Relaxed point defects in Ag3SbSe2S2 (C2)

Each is one defect in a periodic cell, named by the atoms that it adds and removes. Nearby atoms may have rearranged, and its site needn't be the most stable one. Unless it was free, the lattice is the bulk crystal's, which may come from another functional.

One interstitial H atom (Ag18HS12Sb6Se12, charge +1), loosely relaxed in HSE06:
49
Lattice="3.5941 -8.5355 5.2647 3.5941 8.5355 5.2647 -5.4537 0 11.0233" pbc="T T T"
S 0.381 -1.298 1.916
Ag 1.415 -0.17 3.892
Se -0.615 1.459 4.686
Ag 3.603 3.367 5.285
Se 1.512 -1.387 6.223
Se 1.386 4.382 6.293
H 3.47 -3.655 6.615
Ag -0.611 -3.087 6.912
Ag -0.643 2.647 6.983
S 4.017 1.537 7.192
S -2.302 -1.333 7.437
S 4.076 -4.398 7.563
Sb 2.26 0.221 8.012
Sb 2.223 5.94 8.049
Sb 2.05 -5.638 8.164
S 0.447 -4.134 8.918
S 0.487 1.494 8.87
Ag 5.068 2.638 9.153
Ag 5.225 -2.896 9.352
Ag -1.202 -0.263 9.396
Se 3.07 -1.299 9.813
Se 3.08 4.42 9.828
Se -3.227 1.546 10.001
Ag 0.693 -8.12 10.848
Ag 0.845 -2.286 10.83
Ag 0.852 3.376 10.765
Se 4.948 1.525 11.492
Se -1.392 -1.25 11.762
Se -1.379 4.411 11.783
Ag 2.924 -0.262 12.161
Ag -3.27 2.499 12.347
Ag -3.345 -3.062 12.51
S 1.297 1.588 12.639
S 1.258 -4.12 12.696
Sb -0.508 -5.415 13.538
Sb -0.474 0.304 13.484
Sb -0.493 5.936 13.552
S 4.019 -1.327 14.13
S -2.256 1.538 14.413
S -2.249 -4.134 14.487
Ag 2.409 -3.17 14.681
Ag 2.277 2.667 14.651
Se 0.523 -1.172 15.233
Se 0.353 4.47 15.384
Ag -1.838 -1.98 15.888
Ag -1.845 -8.024 16.287
Se 2.151 1.644 17.021
Ag 0.191 -0.247 17.598
S 1.354 -1.22 19.577

One interstitial H atom (Ag18HS12Sb6Se12, atomic moments summing to 0.7 μB), loosely relaxed in HSE06:
49
Lattice="3.5941 -8.5355 5.2647 3.5941 8.5355 5.2647 -5.4537 0 11.0233" pbc="T T T"
S 0.398 -1.317 1.963
Ag 1.29 -0.066 3.95
Se -0.678 1.679 4.477
Ag 3.549 3.399 5.307
Se 1.428 -1.391 6.21
Se 1.342 4.423 6.331
H 4.091 -3.529 6.542
Ag -0.674 -3.115 6.948
Ag -0.687 2.605 6.865
S 3.966 1.514 7.165
S -2.333 -1.288 7.396
S 4.45 -4.297 7.573
Sb 2.043 -5.291 7.929
Sb 2.215 0.191 7.996
Sb 2.221 5.949 8.096
S 0.443 1.497 8.812
S 0.215 -4.134 9.013
Ag 5.006 2.551 9.184
Ag 5.298 -2.826 9.428
Ag -1.18 -0.322 9.384
Se 2.988 -1.375 9.777
Se 3.093 4.411 9.856
Se -3.181 1.525 10.007
Ag 0.868 3.314 10.748
Ag 0.777 -7.986 10.773
Ag 0.76 -2.351 10.829
Se 4.947 1.441 11.485
Se -1.444 -1.255 11.774
Se -1.328 4.377 11.794
Ag 2.957 -0.309 12.121
Ag -3.24 2.398 12.36
Ag -3.366 -3.109 12.51
S 1.284 1.509 12.644
S 1.249 -4.126 12.737
Sb -0.491 0.251 13.517
Sb -0.483 5.95 13.542
Sb -0.512 -5.434 13.568
S 4.018 -1.307 14.163
S -2.294 -4.194 14.496
S -2.242 1.502 14.461
Ag 2.427 -3.167 14.707
Ag 2.218 2.546 14.681
Se 0.462 -1.238 15.277
Se 0.316 4.451 15.375
Ag -1.937 -2.007 15.878
Ag -1.808 -7.975 16.348
Se 2.171 1.598 17.067
Ag 0.186 -0.251 17.636
S 1.418 -1.163 19.609

One interstitial H atom (Ag18HS12Sb6Se12, charge -1), loosely relaxed in HSE06:
49
Lattice="3.5941 -8.5355 5.2647 3.5941 8.5355 5.2647 -5.4537 0 11.0233" pbc="T T T"
S 0.394 -1.3 1.902
Ag 1.324 -0.108 3.915
Se -0.694 1.592 4.541
Ag 3.411 -2.273 5.095
Ag 3.571 3.299 5.3
Ag 3.566 -7.884 5.412
Se 1.273 -1.325 6.227
Se 1.354 4.374 6.266
Ag -0.655 -3.221 6.936
Ag -0.65 2.556 6.902
S 3.967 1.456 7.228
S -2.248 -1.337 7.449
Sb 2.193 0.136 8.029
Sb 2.238 5.928 8.03
Sb 2.285 -5.183 8.056
S 0.486 1.514 8.885
S 0.236 -4.322 8.952
Ag 5.087 2.424 9.244
Ag 5.216 -3.05 9.256
Ag -1.221 -0.234 9.432
Se 2.976 -1.444 9.793
Se 3.289 4.479 9.775
Se -3.25 1.539 10.082
Ag 0.705 -2.504 10.707
Ag 1.193 3.24 10.707
Ag 0.792 -8.082 10.813
Se 4.946 1.627 11.664
Se -1.426 -1.328 11.759
Se -0.982 4.275 11.755
Ag 3.073 -0.312 12.11
Ag -3.426 -3.138 12.44
Ag -3.264 2.638 12.405
S 1.255 -4.174 12.747
S 1.3 1.403 12.662
Sb -0.527 0.203 13.504
Sb -0.515 -5.476 13.565
Sb -0.391 5.884 13.578
S 4.034 -1.373 14.159
S -2.335 -4.242 14.393
S -2.284 1.512 14.383
Ag 2.271 2.364 14.705
Ag 2.275 -3.086 14.754
Se 0.3 -1.241 15.333
Se 0.368 4.328 15.375
Se 2.189 1.489 17.102
H 0.388 -3.121 17.42
Ag 0.219 -0.313 17.782
S -0.736 -3.644 17.911
S 1.504 -1.286 19.708
